Relaxed structures: Ba(110) on NbC(110) (rock salt structure)

The metal film is strained to fit the substrate, and the learned potential PET-MAD placed it. DFT then relaxed the substrate's upper half and the film's two nearest planes, with the rest of the film rigid.

The interface (28 Ba, 54 C and 54 Nb atoms), relaxed in r2SCAN+rVV10:
136
Lattice="0 4.4753 0 -28.4808 0 0 0 0 32.3297" pbc="T T F"
C -26.899 0 5.5
C -23.734 0 5.5
C -20.569 0 5.5
C -17.405 0 5.5
C -14.24 0 5.5
C -11.076 0 5.5
C -7.911 0 5.5
C -4.747 0 5.5
C -1.582 0 5.5
Nb -26.898 2.238 5.678
Nb -23.734 2.238 5.678
Nb -20.569 2.238 5.678
Nb -17.405 2.238 5.678
Nb -14.24 2.238 5.678
Nb -11.076 2.238 5.678
Nb -7.911 2.238 5.678
Nb -4.747 2.238 5.678
Nb -1.582 2.238 5.678
Nb -25.316 0 6.98
Nb -22.152 0 6.98
Nb -18.987 0 6.98
Nb -15.823 0 6.98
Nb -12.658 0 6.98
Nb -9.494 0 6.98
Nb -6.329 0 6.98
Nb -3.165 0 6.98
Nb 0 0 6.98
C -25.316 2.238 7.043
C -22.151 2.238 7.043
C -18.987 2.238 7.043
C -15.822 2.238 7.043
C -12.658 2.238 7.043
C -9.493 2.238 7.043
C -6.329 2.238 7.043
C -3.164 2.238 7.043
C 0 2.238 7.043
C -26.898 0 8.652
C -23.734 0 8.652
C -20.569 0 8.652
C -17.405 0 8.652
C -14.24 0 8.652
C -11.076 0 8.652
C -7.911 0 8.652
C -4.747 0 8.652
C -1.582 0 8.652
Nb -26.898 2.238 8.652
Nb -23.734 2.238 8.652
Nb -20.569 2.238 8.652
Nb -17.405 2.238 8.652
Nb -14.24 2.238 8.652
Nb -11.076 2.238 8.652
Nb -7.911 2.238 8.652
Nb -4.747 2.238 8.652
Nb -1.582 2.238 8.652
Nb -25.323 0.01 10.239
Nb -22.137 0.005 10.243
Nb -12.671 0.006 10.243
Nb -9.486 0.002 10.239
C -25.321 2.247 10.205
C -22.138 2.243 10.209
C -18.976 2.244 10.245
C -15.834 2.242 10.245
C -12.672 2.244 10.209
C -9.489 2.239 10.205
C -6.322 2.241 10.239
C -0.007 2.246 10.239
Nb -18.978 0.006 10.283
Nb -15.83 0.005 10.282
Nb -6.323 0.003 10.277
Nb -3.163 0.005 10.287
Nb -0.004 0.008 10.276
C -3.165 2.243 10.257
C -26.895 0.007 11.829
C -23.727 0.004 11.779
C -20.564 0 11.842
C -14.247 0.004 11.842
C -11.081 0.002 11.779
Nb -23.726 2.241 11.822
Nb -11.083 2.239 11.822
C -7.916 4.473 11.829
C -17.404 0.002 11.883
C -1.575 0.005 11.876
Nb -26.892 2.246 11.868
Nb -20.562 2.237 11.882
Nb -17.405 2.24 11.932
Nb -14.248 2.243 11.881
Nb -7.918 2.234 11.868
Nb -4.753 2.236 11.922
Nb -1.576 2.244 11.922
C -4.754 4.475 11.876
Nb -25.283 0.008 13.179
Nb -12.634 0.007 13.188
Nb -22.176 4.473 13.189
Nb -9.527 4.472 13.179
Nb -28.437 0.013 13.266
Nb -15.8 0.006 13.281
Nb -3.165 0.002 13.276
Nb -19.011 4.473 13.28
Nb -6.373 4.467 13.265
C -25.279 2.243 13.36
C -22.18 2.241 13.374
C -12.629 2.24 13.374
C -9.53 2.238 13.361
C -28.422 2.246 13.501
C -19.023 2.238 13.52
C -15.786 2.242 13.519
C -6.388 2.235 13.501
C -3.164 2.24 13.516
Ba -21.067 2.185 15.735
Ba -8.511 2.196 15.74
Ba -26.3 2.285 15.739
Ba -13.746 2.295 15.733
Ba -17.406 2.238 15.762
Ba -4.889 2.172 15.753
Ba -1.442 2.305 15.754
Ba -15.377 0.374 19.646
Ba -11.296 1.849 19.628
Ba -23.578 2.631 19.624
Ba -3.204 0.019 19.654
Ba -27.629 0.937 19.713
Ba -7.249 3.535 19.724
Ba -19.5 4.117 19.655
Ba -9.304 0.328 23.192
Ba -21.51 0.967 23.192
Ba -5.235 1.606 23.192
Ba -17.441 2.246 23.192
Ba -1.167 2.885 23.192
Ba -13.373 3.524 23.192
Ba -25.579 4.164 23.192
Ba -3.201 0.008 26.733
Ba -15.407 0.647 26.733
Ba -27.613 1.287 26.733
Ba -11.338 1.926 26.733
Ba -23.544 2.565 26.733
Ba -7.27 3.205 26.733
Ba -19.476 3.844 26.733

The strained film alone (28 Ba atoms), relaxed in r2SCAN+rVV10:
28
Lattice="0 4.4753 0 -28.4808 0 0 0 0 32.3297" pbc="T T F"
Ba -9.34 0.634 16.23
Ba -21.521 0.914 16.24
Ba -5.171 1.414 16.231
Ba -17.44 2.235 16.221
Ba -1.226 3.075 16.209
Ba -13.369 3.6 16.249
Ba -25.535 3.863 16.226
Ba -27.607 1.228 19.602
Ba -7.264 3.246 19.608
Ba -3.2 0.017 19.707
Ba -15.403 0.651 19.666
Ba -11.35 1.98 19.674
Ba -23.524 2.504 19.684
Ba -19.471 3.834 19.663
Ba -9.304 0.328 23.192
Ba -21.51 0.967 23.192
Ba -5.235 1.606 23.192
Ba -17.441 2.246 23.192
Ba -1.167 2.885 23.192
Ba -13.373 3.524 23.192
Ba -25.579 4.164 23.192
Ba -3.201 0.008 26.733
Ba -15.407 0.647 26.733
Ba -27.613 1.287 26.733
Ba -11.338 1.926 26.733
Ba -23.544 2.565 26.733
Ba -7.27 3.205 26.733
Ba -19.476 3.844 26.733

The substrate's slab alone (54 C and 54 Nb atoms), relaxed in r2SCAN+rVV10:
108
Lattice="0 4.4753 0 -28.4808 0 0 0 0 32.3297" pbc="T T F"
C -26.899 0 5.5
C -23.734 0 5.5
C -20.569 0 5.5
C -17.405 0 5.5
C -14.24 0 5.5
C -11.076 0 5.5
C -7.911 0 5.5
C -4.747 0 5.5
C -1.582 0 5.5
Nb -26.898 2.238 5.678
Nb -23.734 2.238 5.678
Nb -20.569 2.238 5.678
Nb -17.405 2.238 5.678
Nb -14.24 2.238 5.678
Nb -11.076 2.238 5.678
Nb -7.911 2.238 5.678
Nb -4.747 2.238 5.678
Nb -1.582 2.238 5.678
Nb -25.316 0 6.979
Nb -22.152 0 6.979
Nb -18.987 0 6.979
Nb -15.823 0 6.979
Nb -12.658 0 6.979
Nb -9.494 0 6.979
Nb -6.329 0 6.979
Nb -3.165 0 6.979
Nb 0 0 6.979
C -25.316 2.238 7.043
C -22.151 2.238 7.043
C -18.987 2.238 7.043
C -15.822 2.238 7.043
C -12.658 2.238 7.043
C -9.493 2.238 7.043
C -6.329 2.238 7.043
C -3.164 2.238 7.043
C 0 2.238 7.043
C -26.898 0 8.652
C -23.734 0 8.652
C -20.569 0 8.652
C -17.405 0 8.652
C -14.24 0 8.652
C -11.076 0 8.652
C -7.911 0 8.652
C -4.747 0 8.652
C -1.582 0 8.652
Nb -26.898 2.238 8.652
Nb -23.734 2.238 8.652
Nb -20.569 2.238 8.652
Nb -17.405 2.238 8.652
Nb -14.24 2.238 8.652
Nb -11.076 2.238 8.652
Nb -7.911 2.238 8.652
Nb -4.747 2.238 8.652
Nb -1.582 2.238 8.652
C -25.316 2.238 10.217
C -22.151 2.238 10.217
C -18.987 2.238 10.217
C -15.822 2.238 10.217
C -12.658 2.238 10.217
C -9.493 2.238 10.217
C -6.329 2.238 10.217
C -3.164 2.238 10.217
C 0 2.238 10.217
Nb -25.316 0 10.261
Nb -22.151 0 10.261
Nb -18.987 0 10.261
Nb -15.822 0 10.261
Nb -12.658 0 10.261
Nb -9.493 0 10.261
Nb -6.329 0 10.261
Nb -3.164 0 10.261
Nb 0 0 10.261
C -26.898 0.001 11.853
C -23.734 0.001 11.853
C -20.569 0.001 11.853
C -17.405 0.001 11.853
C -14.24 0.001 11.853
C -11.076 0.001 11.853
C -7.911 0 11.853
C -4.747 0 11.853
C -1.582 0.001 11.853
Nb -26.898 2.238 11.899
Nb -23.734 2.238 11.899
Nb -20.569 2.238 11.899
Nb -17.405 2.238 11.899
Nb -14.24 2.238 11.899
Nb -11.076 2.238 11.899
Nb -7.911 2.238 11.899
Nb -4.747 2.238 11.899
Nb -1.582 2.238 11.899
Nb -25.316 0.001 13.218
Nb -22.151 0.001 13.218
Nb -18.987 0.001 13.218
Nb -15.822 0.001 13.218
Nb -12.658 0.001 13.218
Nb -9.493 0.001 13.218
Nb -6.329 0.001 13.218
Nb -3.164 0.001 13.218
Nb 0 0.001 13.218
C -25.316 2.238 13.387
C -22.151 2.238 13.387
C -18.987 2.238 13.387
C -15.822 2.238 13.387
C -12.657 2.238 13.387
C -9.493 2.238 13.387
C -6.328 2.238 13.387
C -3.164 2.238 13.387
C 0.001 2.238 13.387

The strained film alone (28 Ba atoms), relaxed in r2SCAN+rVV10:
28
Lattice="0 4.4753 0 -28.4808 0 0 0 0 32.3297" pbc="T T F"
Ba -9.655 0.427 15.616
Ba -21.861 1.067 15.616
Ba -5.586 1.706 15.616
Ba -17.792 2.345 15.616
Ba -1.518 2.985 15.616
Ba -13.724 3.624 15.616
Ba -25.93 4.263 15.616
Ba -3.537 0.126 19.015
Ba -15.743 0.765 19.015
Ba -27.949 1.405 19.015
Ba -11.674 2.044 19.015
Ba -23.88 2.683 19.015
Ba -7.606 3.322 19.015
Ba -19.812 3.962 19.015
Ba -9.643 0.446 22.582
Ba -21.849 1.086 22.582
Ba -5.574 1.725 22.582
Ba -17.78 2.364 22.582
Ba -1.505 3.004 22.582
Ba -13.711 3.643 22.582
Ba -25.917 4.282 22.582
Ba -3.54 0.127 26.124
Ba -15.746 0.766 26.124
Ba -27.952 1.405 26.124
Ba -11.677 2.045 26.124
Ba -23.883 2.684 26.124
Ba -7.608 3.323 26.124
Ba -19.814 3.963 26.124
